Relaxed structures: amorphous Ta40Ti36Si24

A learned potential made each cell by melting and quenching, and DFT then relaxed it at 0 K.

A cell of the glass, with its volume free (24 Si, 40 Ta and 36 Ti atoms), relaxed in r2SCAN:
100
Lattice="11.8672 0 0 0 11.8672 0 0 0 11.8672" pbc="T T T"
Si 1.207 0.908 0.001
Si 5.504 7.438 0.126
Ta 9.304 3.171 0.177
Ta 1.292 6.289 0.193
Ti 4.112 5.182 0.399
Ta 10.614 0.403 0.451
Ti 8.158 5.8 0.524
Ta 7.8 0.81 0.556
Ta 3.124 2.448 0.65
Ta 6.264 3.263 0.828
Ta 3.174 8.31 0.868
Ti 0.226 9.451 0.938
Ta 10.059 7.554 0.973
Ti 6.04 10.178 1.04
Ta 9.012 10.099 1.218
Si 7.489 8.023 1.802
Si 1.683 4.317 2.038
Ti 4.944 0.758 2.234
Ta 0.141 2.165 2.167
Ta 10.774 4.644 2.221
Ti 1.834 0.027 2.277
Ti 6.007 5.784 2.318
Si 3.083 6.317 2.463
Si 3.826 10.179 2.515
Si 8.123 4.332 2.598
Ti 9.111 2.023 2.848
Ti 4.227 3.884 2.803
Ti 0.516 7.013 2.752
Si 7.557 11.699 2.891
Si 10.585 8.849 3.223
Ta 10.574 11.512 3.225
Ti 5.401 8.117 3.305
Ti 8.985 6.708 3.469
Ta 1.027 9.753 3.715
Ti 2.666 2.254 3.756
Ti 6.534 2.603 3.876
Ta 8.149 9.373 4.082
Ta 2.962 8.219 4.344
Ti 5.809 10.566 4.328
Si 4.442 5.943 4.351
Si 11.053 5.557 4.623
Ti 1.87 5.268 4.659
Ti 3.275 11.298 4.71
Ta 0.904 0.498 4.842
Ta 11.155 2.828 4.782
Ti 8.85 4.222 5.161
Ta 8.107 0.634 5.291
Ti 6.673 5.765 5.543
Ti 0.278 7.655 5.475
Ti 4.213 3.784 5.647
Si 6.298 8.333 5.74
Ti 10.619 9.961 5.68
Si 10.474 0.592 5.78
Ta 5.422 0.916 5.962
Si 1.521 3.092 6.009
Ti 3.964 6.895 6.528
Ta 8.97 7.455 6.486
Ta 1.666 9.721 6.706
Ti 4.592 10.158 6.837
Ta 2.838 1.051 6.906
Ta 6.821 3.043 6.893
Ta 7.284 10.352 6.984
Ta 10.983 5.241 7.202
Ta 9.653 2.567 7.313
Ta 0.437 0.289 7.535
Si 1.66 7.035 7.745
Si 4.455 2.686 7.878
Ta 2.628 4.523 7.871
Ti 8.12 5.099 7.873
Si 5.348 5.187 7.921
Ta 9.818 11.102 7.942
Si 7.786 0.859 7.977
Ta 11.296 8.421 8.176
Ta 6.387 7.687 8.262
Ti 0.407 2.95 8.441
Si 3.626 8.526 8.367
Si 8.671 8.915 8.719
Ta 5.319 0.46 8.755
Ti 2.871 10.937 8.931
Si 10.132 3.979 9.497
Ti 0.445 5.684 9.511
Ti 9.331 6.643 9.604
Ta 2.635 1.698 9.753
Ta 3.706 6.433 9.825
Ti 9.955 1.305 9.851
Ta 7.456 2.563 9.963
Ti 0.426 11.297 10.008
Ta 7.557 11.083 10.08
Ti 4.801 3.521 10.163
Ta 1.821 8.687 10.218
Ta 5.024 9.497 10.289
Ti 6.456 5.55 10.429
Si 2.361 4.237 10.501
Ti 10.109 9.884 10.628
Si 11.421 7.728 10.715
Ti 7.694 8.411 11.092
Ta 5.24 0.82 11.375
Ti 0.154 3.206 11.361
Si 10.671 5.399 11.561
Ta 3.124 10.956 11.775

A cell of the glass, with its volume free (24 Si, 40 Ta and 36 Ti atoms), relaxed in r2SCAN:
100
Lattice="11.8812 0 0 0 11.8812 0 0 0 11.8812" pbc="T T T"
Si 11.748 8.535 0
Ta 4.672 10.166 0.129
Si 11.727 4.564 0.248
Si 7.876 3.317 0.475
Ti 0.106 11.178 0.536
Ti 10.314 2.163 0.913
Si 9.489 11.625 1.084
Ta 5.424 2.835 1.203
Ta 2.21 9.092 1.242
Si 5.718 0.255 1.374
Ti 2.271 3.764 1.527
Ta 9.49 4.932 1.526
Ta 5.147 7.531 1.523
Ta 8.38 7.431 1.685
Ti 3.176 0.484 1.756
Ta 7.241 10.07 1.758
Si 2.628 6.433 1.932
Si 0.879 1.468 2.037
Ti 11.739 6.592 1.963
Ta 7.972 1.529 2.326
Ta 10.618 9.461 2.304
Ti 6.831 5.097 2.418
Ti 11.544 3.599 2.849
Ti 4.348 10.03 2.875
Ti 10.75 0.668 3.191
Si 4.09 2.254 3.211
Ti 4.227 4.737 3.273
Ti 1.446 11.1 3.449
Si 8.725 11.146 3.495
Ta 1.302 8.387 3.714
Si 6.333 3.032 3.903
Ti 6.165 0.495 4.004
Ta 1.465 5.559 4.132
Ti 9.271 5.973 4.103
Ti 6.606 7.423 4.071
Ta 3.954 7.265 4.205
Ta 1.823 2.454 4.282
Ti 9.068 2.894 4.423
Ta 8.967 8.8 4.444
Si 6.376 9.89 4.399
Si 3.604 0.148 4.452
Ti 11.346 10.581 5.006
Si 11.416 1.666 5.499
Ta 11.174 4.335 5.469
Ti 6.191 4.965 5.516
Ta 11.325 7.445 5.552
Ta 9.07 0.254 5.782
Ta 4.408 2.357 5.758
Ta 3.97 9.593 5.862
Ta 3.332 4.951 6.033
Si 8.621 4.528 6.226
Ti 2.184 7.541 6.166
Ti 2.003 0.31 6.365
Ta 8.157 7.097 6.538
Ti 5.311 11.698 6.549
Ta 7.201 2.253 6.56
Ti 7.317 9.768 6.7
Si 0.868 5.633 7.039
Ta 1.448 2.998 7.113
Ti 5.129 6.883 7.134
Ta 10.092 9.452 7.055
Ti 1.138 9.907 7.368
Ti 9.986 2.782 7.472
Ta 11.256 0.201 7.613
Ta 10.148 5.91 7.885
Ti 4.72 3.809 8.042
Si 5.401 9.194 8.106
Si 3.376 1.522 8.156
Si 3.145 8.433 8.214
Ti 7.631 4.725 8.51
Ti 8.608 11.364 8.674
Ta 5.869 1.184 8.758
Ti 2.831 5.909 8.833
Ta 0.356 7.564 8.773
Ta 3.775 10.91 9.032
Si 8.235 2.09 9.129
Si 11.831 2.43 9.158
Ti 7.312 7.738 9.153
Si 9.699 8.182 9.181
Ti 1.372 0.318 9.351
Ti 0.207 4.863 9.486
Si 5.466 5.766 9.492
Ta 11.292 10.135 9.69
Ti 2.604 3.446 9.982
Ta 6.456 10.477 10.023
Ta 1.968 9.162 10.349
Ta 10.339 0.75 10.392
Ta 6.226 3.384 10.401
Ti 4.515 7.896 10.426
Ta 9.686 3.745 10.505
Ti 4.325 1.224 10.992
Ta 10.207 6.533 11.113
Ta 9.077 9.714 11.315
Ta 7.578 0.845 11.391
Ti 1.623 6.416 11.369
Si 2.456 11.418 11.445
Ta 0.922 2.192 11.511
Ta 7.138 5.806 11.545
Si 6.776 8.433 11.619
Ti 4.283 5.207 11.861

A cell of the glass, with its volume free (24 Si, 40 Ta and 36 Ti atoms), relaxed in r2SCAN:
100
Lattice="11.8618 0 0 0 11.8618 0 0 0 11.8618" pbc="T T T"
Si 5.288 10.85 0.126
Ti 9.972 2.006 0.176
Si 0.919 2.325 0.278
Ta 4.554 8.322 0.439
Ta 0.234 4.834 0.503
Ti 8.413 9.114 0.533
Ta 10.318 11.04 0.801
Ti 7.583 11.706 1.074
Si 7.428 2.328 1.23
Ta 2.976 3.602 1.238
Ta 9.146 6.533 1.151
Ti 3.129 10.516 1.415
Ta 4.89 1.106 1.622
Ta 1.71 7.661 1.639
Si 3.927 6.058 1.729
Si 0.626 10.076 1.693
Ti 5.64 4.004 2.121
Ti 9.165 4.087 2.113
Ti 6.351 6.778 2.134
Ta 1.633 0.712 2.383
Ti 9.542 1.395 2.728
Ta 5.936 10.096 2.732
Ta 0.256 3.179 2.795
Ta 10.71 8.558 2.923
Si 8.063 8.421 2.969
Ta 11.307 5.792 3.13
Ti 3.962 8.107 3.217
Si 8.754 10.823 3.216
Ta 6.808 0.95 3.474
Ta 2.274 5.226 3.504
Ti 8.373 6.08 3.902
Ti 1.917 9.949 3.899
Ta 3.993 0.11 4.032
Ta 3.683 2.93 4.103
Si 1.199 7.473 4.081
Ti 11.22 11.022 4.06
Ta 5.292 5.675 4.363
Ti 7.234 3.469 4.467
Si 11.15 1.597 4.708
Ta 10.008 3.919 4.928
Ta 6.344 8.178 4.942
Ti 9.095 9.058 5.325
Si 4.302 9.782 5.251
Ti 1.609 0.832 5.357
Ti 8.795 0.765 5.47
Si 5.503 1.715 5.524
Ta 0.977 3.458 5.517
Si 10.29 6.557 5.551
Ta 3.063 7.631 5.822
Ta 11.846 8.772 5.801
Ti 6.537 10.96 5.813
Si 3.263 4.981 5.896
Ti 0.828 6.059 6.464
Ti 5.807 4.243 6.739
Ta 7.938 6.234 6.68
Si 5.325 6.726 6.766
Ta 1.989 10.326 6.757
Si 8.426 3.27 6.865
Ta 4.037 0.07 6.971
Ti 3.556 2.826 7.208
Ti 10.932 10.823 7.216
Ta 10.847 1.913 7.286
Ta 7.834 8.936 7.739
Ti 4.716 9.013 7.675
Ti 6.49 1.669 7.755
Ti 10.405 4.686 7.791
Ti 10.545 7.566 7.877
Si 1.151 3.84 8.052
Ta 8.504 11.658 8.213
Ta 1.626 1.097 8.424
Ta 3.41 5.792 8.41
Ta 1.605 8.145 8.429
Si 5.992 11.076 8.387
Si 7.944 4.741 8.852
Si 0.879 10.561 9.142
Si 4.155 1.452 9.218
Ta 6.094 6.528 9.163
Ti 5.521 3.686 9.304
Ti 8.815 2.39 9.413
Ti 0.343 5.899 9.546
Ti 10.839 0.449 9.6
Ti 3.616 10.695 9.731
Si 3.897 8.045 9.831
Ti 11.564 2.974 9.92
Ta 8.776 7.167 9.875
Ta 10.251 9.627 9.917
Ta 2.62 3.571 10.209
Ta 6.566 9.372 10.171
Ti 6.343 0.907 10.564
Ta 9.895 4.846 10.719
Si 8.663 11.594 10.746
Ta 2.386 6.364 11.149
Ta 1.693 9.1 11.151
Ta 7.32 4.471 11.429
Ti 4.81 5.422 11.363
Ti 3.17 0.98 11.546
Ti 0.809 11.739 11.452
Si 4.994 2.93 11.648
Si 6.877 7.137 11.603
Ti 11.231 7.69 11.834

A cell of the glass, with its volume free (24 Si, 40 Ta and 36 Ti atoms), relaxed in r2SCAN:
100
Lattice="11.8674 0 0 0 11.8674 0 0 0 11.8674" pbc="T T T"
Ti 10.884 5.363 0.114
Ti 3.39 7.402 0.083
Ta 1.687 0.268 0.217
Ti 5.691 6.024 0.789
Si 3.499 2.167 0.879
Ta 6.131 2.172 0.971
Ta 8.698 1.01 1.13
Ti 10.277 8.2 1.141
Ti 4.411 9.563 1.134
Ti 1.182 6.628 1.546
Ti 6.864 8.631 1.506
Ta 1.575 9.457 1.505
Ta 8.433 4.097 1.573
Si 8.643 10.343 1.783
Ti 10.997 11.156 2.002
Si 0.607 4.415 2.102
Si 8.241 6.638 2.064
Ti 10.741 2.542 2.168
Ti 3.813 11.828 2.181
Ta 3.316 4.841 2.434
Ti 6.44 11.571 2.597
Si 5.962 4.342 2.658
Ta 1.777 2.213 2.751
Si 3.386 7.557 2.791
Si 1.402 11.612 2.859
Ti 10.556 5.836 3.095
Si 11.708 8.214 3.221
Ta 4.51 2.271 3.424
Ti 7.312 2.269 3.486
Ti 6.039 7.101 3.748
Ti 9.203 8.531 3.702
Ti 4.569 9.648 4.031
Ta 8.826 0.013 4.137
Si 0.045 3.636 4.292
Ta 7.903 5.105 4.287
Ti 1.81 9.507 4.252
Ta 1.312 6.283 4.352
Si 7.058 9.609 4.391
Ti 0.17 1.034 4.722
Si 10.893 10.455 4.694
Ta 2.927 0.276 4.881
Ta 9.548 2.827 5.055
Ta 5.047 4.463 5.05
Ta 5.923 11.783 5.302
Ta 3.776 7.253 5.369
Ti 2.389 3.64 5.504
Ti 10.758 5.43 5.735
Ta 11.136 8.123 5.892
Si 4.377 1.99 5.985
Ta 6.946 2.853 6.308
Ti 8.485 7.351 6.257
Ti 8.775 10.095 6.283
Si 1.742 8.245 6.445
Ti 0.728 10.646 6.546
Ti 3.471 10.116 6.608
Si 8.6 4.802 6.721
Ta 10.49 0.659 6.803
Ti 6.101 6.001 6.833
Ti 5.905 9.088 6.764
Ti 0.014 3.174 6.975
Si 3.588 5.457 7.198
Ti 7.843 0.618 7.294
Ti 2.024 1.342 7.259
Ta 1.032 5.953 7.384
Ta 4.909 3.457 7.924
Ti 4.823 0.607 8.156
Ti 9.534 2.891 8.187
Ta 10.187 6.044 8.488
Ta 3.47 7.816 8.452
Ti 9.7 9.145 8.552
Si 11.479 11 8.67
Ta 7.292 7.612 8.765
Ta 0.634 8.558 8.782
Ta 2.333 3.914 8.899
Ta 7.416 4.595 8.9
Si 4.543 10.108 9.019
Ti 7.032 10.67 9.049
Ti 2.132 11.084 9.157
Ta 0.164 1.552 9.446
Si 11.613 4.131 9.561
Ta 9.358 0.239 9.713
Si 2.735 1.539 9.829
Ti 5.042 5.841 9.792
Ta 7.048 1.768 9.866
Ta 1.357 6.135 10.185
Si 10.443 7.656 10.467
Ta 4.692 3.068 10.58
Ta 5.726 8.574 10.773
Ti 2.677 9.537 10.812
Ta 9.478 3.205 10.972
Ta 8.609 9.455 11.048
Ta 4.439 0.101 11.143
Ta 11.426 10.405 11.103
Ta 8.155 6.467 11.175
Si 6.954 4.14 11.319
Si 0.634 8.107 11.504
Si 3.258 4.986 11.566
Ta 1.176 3.272 11.685
Si 11.053 1.137 11.81
Ta 6.86 11.229 11.783

A cell of the glass, with its volume free (24 Si, 40 Ta and 36 Ti atoms), relaxed in r2SCAN:
100
Lattice="11.8516 0 0 0 11.8516 0 0 0 11.8516" pbc="T T T"
Ta 4.689 6.907 0.184
Ta 3.682 9.866 0.179
Ti 2.61 4.37 0.295
Ta 8.971 9.632 0.315
Ta 1.941 7.788 0.913
Si 2.159 0.279 1.108
Ti 6.262 8.986 1.112
Ta 5.194 4.261 1.184
Ta 7.612 6.109 1.159
Ti 11.378 11.849 1.379
Si 5.836 1.554 1.643
Ti 0.684 2.655 1.67
Ti 9.767 4.268 1.662
Ta 0.427 5.719 1.656
Ti 11.265 8.884 1.758
Ta 9.239 1.61 2.19
Si 9.944 6.721 2.301
Ti 4.402 11.326 2.337
Si 4.084 8.45 2.352
Ti 7.198 11.313 2.389
Ta 3.655 2.421 2.545
Ti 1.806 9.983 2.621
Ta 3.157 5.851 2.775
Si 9.53 10.587 2.83
Ti 7.11 3.389 2.941
Ti 8.11 8.487 2.857
Ti 5.832 6.715 3.185
Si 0.957 7.573 3.524
Ti 1.851 0.564 3.679
Ta 1.873 3.59 4.069
Ta 11.323 5.26 4.117
Ta 8.339 5.828 4.147
Ta 11.42 2.266 4.172
Si 9.31 3.537 4.173
Ti 10.358 8.387 4.306
Ta 5.567 9.532 4.292
Ta 5.82 0.921 4.42
Ta 11.127 11.516 4.5
Ti 4.882 4.021 4.64
Ta 8.7 1.078 4.719
Ti 3.071 8.273 4.889
Si 3.491 1.878 5.232
Si 7.334 7.918 5.246
Ta 8.12 10.367 5.194
Si 2.544 5.72 5.35
Ti 0.665 9.705 5.383
Ta 7.413 3.366 5.85
Ta 5.047 6.606 5.883
Ta 3.226 11.091 5.937
Ti 0.388 7.132 6.055
Ti 1.133 1.214 6.254
Ti 9.89 5.085 6.446
Si 5.768 11.028 6.459
Ti 0.639 3.938 6.645
Ti 10.038 2.325 6.743
Ta 9.618 8.031 6.722
Ti 3.248 3.866 6.999
Ti 5.207 1.882 7.123
Ti 7.509 6.135 7.081
Si 2.089 8.94 7.225
Ta 7.636 0.65 7.302
Si 5.627 4.448 7.356
Ti 4.544 8.847 7.351
Ti 10.072 11.064 7.428
Ta 7.237 9.005 7.747
Ti 2.562 6.491 7.791
Si 0.075 5.852 8.186
Ta 1.181 11.075 8.361
Si 11.755 1.523 8.531
Ta 2.877 1.533 8.642
Ti 0.008 8.546 8.639
Ti 7.676 3.751 8.764
Ti 9.589 6.494 8.937
Ta 5.293 6.592 8.9
Ta 4.725 11.234 8.921
Ta 10.674 3.852 9.164
Ta 1.65 3.906 9.423
Si 9.478 9.043 9.384
Ta 9.125 1.509 9.45
Si 6.163 1.556 9.56
Ti 4.594 3.832 9.724
Ta 2.861 8.557 9.749
Ta 7.705 10.87 9.735
Si 3.166 5.942 10.205
Si 5.473 9.02 10.164
Ta 10.697 11.278 10.258
Si 2.617 11.489 10.416
Ta 0.763 6.528 10.542
Ta 7.576 7.553 10.514
Si 6.435 5.182 10.849
Ti 0.873 1.52 10.916
Si 8.911 4.84 10.969
Ti 0.751 9.824 11.318
Ta 3.967 1.726 11.509
Si 0.001 4.183 11.516
Ti 10.188 7.165 11.594
Ta 5.927 11.516 11.643
Ti 10.184 2.252 11.72
Ta 7.284 2.798 11.68
Si 8.577 0.326 11.826

A cell of the glass, with its volume free (24 Si, 40 Ta and 36 Ti atoms), relaxed in r2SCAN:
100
Lattice="11.8922 0 0 0 11.8922 0 0 0 11.8922" pbc="T T T"
Ti 10.94 4.206 0.335
Si 6.007 10.881 0.279
Ta 8.515 2.546 0.387
Ti 0.2 9.409 0.447
Ta 10.784 0.814 0.55
Si 0.922 2.521 0.69
Si 0.16 6.601 0.697
Ti 8.629 5.396 1.212
Ta 4.833 8.46 1.199
Ta 8.569 11.005 1.168
Ta 3.493 2.787 1.325
Ti 7.775 8.379 1.394
Ti 3.978 11.728 1.439
Si 2.527 9.584 1.569
Ta 1.355 0.04 1.706
Ti 6.077 3.818 1.895
Ta 6.554 1.087 1.992
Si 6.365 6.445 2.178
Ta 10.631 8.299 2.395
Ti 1.472 4.501 2.462
Si 9.099 1.243 2.624
Ta 1.714 7.404 2.591
Ta 3.95 5.711 2.676
Ta 11.31 2.455 2.843
Ta 10.873 5.529 2.826
Ti 6.11 10.296 2.841
Ti 10.747 11.294 2.898
Si 1.995 1.962 3.397
Ti 8.625 3.6 3.396
Si 8.596 9.655 3.43
Si 0.723 9.727 3.627
Ta 8.646 6.96 3.829
Ti 3.329 10.145 3.943
Ta 4.442 0.765 3.973
Ta 3.97 3.454 4.116
Ti 5.206 7.773 4.078
Si 6.448 2.559 4.293
Ta 7.677 0.117 4.434
Ti 6.351 5.175 4.538
Ti 0.767 0.188 4.869
Si 2.538 7.908 4.922
Ta 0.025 7.159 4.975
Ti 10.469 9.816 5.127
Ta 0.625 3.348 5.161
Ta 10.081 1.442 5.285
Si 5.546 10.652 5.311
Ti 10.035 4.918 5.448
Ta 2.992 5.477 5.68
Ta 7.402 8.864 5.708
Ti 2.788 1.885 6.063
Si 9.593 7.543 6.126
Ti 1.514 9.95 6.417
Ta 5.744 1.285 6.538
Ti 7.864 3.108 6.453
Ta 4.282 8.67 6.522
Si 8.855 11.111 6.47
Si 5.383 6.39 6.675
Si 0.42 5.214 6.759
Ti 3.795 11.4 6.898
Ti 7.941 5.888 6.993
Si 0.28 1.659 7.102
Ta 4.898 3.844 7.1
Si 11.387 8.72 7.149
Ta 1.69 7.339 7.449
Ti 10.388 3.473 7.604
Ti 11.089 11.308 7.65
Ti 6.683 10.779 7.759
Ta 8.885 1.096 8.185
Ta 10.666 6.466 8.24
Ti 9.063 9.17 8.166
Ta 1.866 3.564 8.291
Si 3.854 1.729 8.37
Ti 6.235 8.136 8.392
Ta 1.766 0.106 8.549
Ta 3.62 6.062 8.9
Ta 3.243 9.191 8.884
Ti 6.718 2.45 9.04
Ta 6.251 5.396 9.098
Si 8.378 7.008 9.289
Ta 0.408 9.32 9.442
Si 11.597 4.397 9.7
Ti 4.973 11.618 9.675
Ti 11.319 1.875 9.82
Ti 8.991 4.567 9.979
Ta 4.252 3.565 10.084
Ti 0.69 6.661 10.071
Si 4.867 7.899 10.516
Ta 7.343 9.348 10.532
Ti 10.015 10.558 10.587
Ta 7.8 0.284 10.665
Si 0.537 11.578 10.838
Ta 2.57 1.472 10.866
Ta 2.868 10.499 11.114
Si 6.728 4.027 11.221
Ti 1.932 4.559 11.278
Ti 9.887 7.643 11.257
Ta 7.041 6.704 11.431
Ti 5.439 1.669 11.599
Ti 2.518 7.663 11.659
Ta 4.533 5.582 11.843
